Relaxed crystal structures

BaTe2F10 (C2/c), relaxed in r2SCAN+rVV10:
{"group": "C2/c", "cell": {"a": 17.1, "b": 4.812, "c": 10.014, "beta": 111.6}, "sites": [["Ba", "4e", 0, 0.0401, 0.25], ["Te", "8f", 0.1605, 0.4515, 0.5644], ["F", "8f", 0.061, 0.2543, 0.5548], ["F", "8f", 0.0737, 0.4388, 0.87], ["F", "8f", 0.1094, 0.2756, 0.1523], ["F", "8f", 0.1675, 0.0968, 0.4629], ["F", "8f", 0.202, 0.2601, 0.7478]]}

BaPd(SeO3)2 (C2/c), relaxed in r2SCAN+rVV10:
{"group": "C2/c", "cell": {"a": 8.081, "b": 5.206, "c": 15.968, "beta": 90.81}, "sites": [["Ba", "4e", 0, 0.0229, 0.25], ["Pd", "4a", 0, 0, 0], ["Se", "8f", 0.1325, 0.4886, 0.0923], ["O", "8f", 0.0312, 0.2205, 0.6017], ["O", "8f", 0.0408, 0.2906, 0.4186], ["O", "8f", 0.1798, 0.4445, 0.194]]}

BaPd(SeO3)2 (C2/c), relaxed in r2SCAN:
{"group": "C2/c", "cell": {"a": 8.346, "b": 5.21, "c": 15.935, "beta": 91.41}, "sites": [["Ba", "4e", 0, 0.0345, 0.25], ["Pd", "4a", 0, 0, 0], ["Se", "8f", 0.1374, 0.4903, 0.091], ["O", "8f", 0.043, 0.2165, 0.6023], ["O", "8f", 0.032, 0.2953, 0.4193], ["O", "8f", 0.188, 0.4404, 0.1923]]}

Na2BaSi2O6 (P21), relaxed in r2SCAN+rVV10:
{"group": "P2_1", "cell": {"a": 5.661, "b": 4.736, "c": 11.335, "beta": 91.72}, "sites": [["Na", "2a", 0.1819, -0.0013, 0.4849], ["Na", "2a", 0.2954, 0.5, 0.3201], ["Ba", "2a", 0.252, 1.0103, 0.0966], ["Si", "2a", 0.2227, 0.9475, 0.8041], ["Si", "2a", 0.3239, 0.4552, 0.6516], ["O", "2a", 0.0129, 0.5273, 0.1283], ["O", "2a", 0.176, 0.6197, 0.7562], ["O", "2a", 0.2252, 0.5184, 0.5208], ["O", "2a", 0.2552, 0.1178, 0.6776], ["O", "2a", 0.3981, 0.0016, 0.322], ["O", "2a", 0.4613, 0.9789, 0.8829]]}

Ba5Nb4O15 (P-3m1), relaxed in r2SCAN+rVV10:
{"group": "P-3m1", "cell": {"a": 5.794, "c": 11.761}, "sites": [["Ba", "1a", 0, 0, 0], ["Ba", "2d", "1/3", "2/3", 0.2089], ["Ba", "2d", "1/3", "2/3", 0.5716], ["Nb", "2c", 0, 0, 0.3178], ["Nb", "2d", "1/3", "2/3", 0.8946], ["O", "3e", 0.5, 0, 0], ["O", "6i", 0.1641, 0.8359, 0.388], ["O", "6i", 0.1693, 0.8307, 0.8075]]}

Ba2Ag2Se3 (C2/m), relaxed in r2SCAN+rVV10:
{"group": "C2/m", "cell": {"a": 16.239, "b": 4.387, "c": 12.965, "beta": 121.56}, "sites": [["Ag", "4i", 0.0389, 0, 0.3316], ["Ag", "4i", 0.4136, 0, 0.3315], ["Ba", "4i", 0.2637, 0, 0.6593], ["Ba", "4i", 0.4008, 0, 0.0454], ["Se", "4i", 0.086, 0, 0.1595], ["Se", "4i", 0.1644, 0, 0.8209], ["Se", "4i", 0.387, 0, 0.5234]]}

Ba2Ag2Se3 (R-3m), relaxed in r2SCAN+rVV10:
{"group": "R-3m", "cell": {"a": 4.562, "c": 33.78}, "sites": [["Ba", "6c", 0, 0, 0.3911], ["Ag", "6c", 0, 0, 0.1389], ["Se", "3a", 0, 0, 0], ["Se", "6c", 0, 0, 0.2199]]}
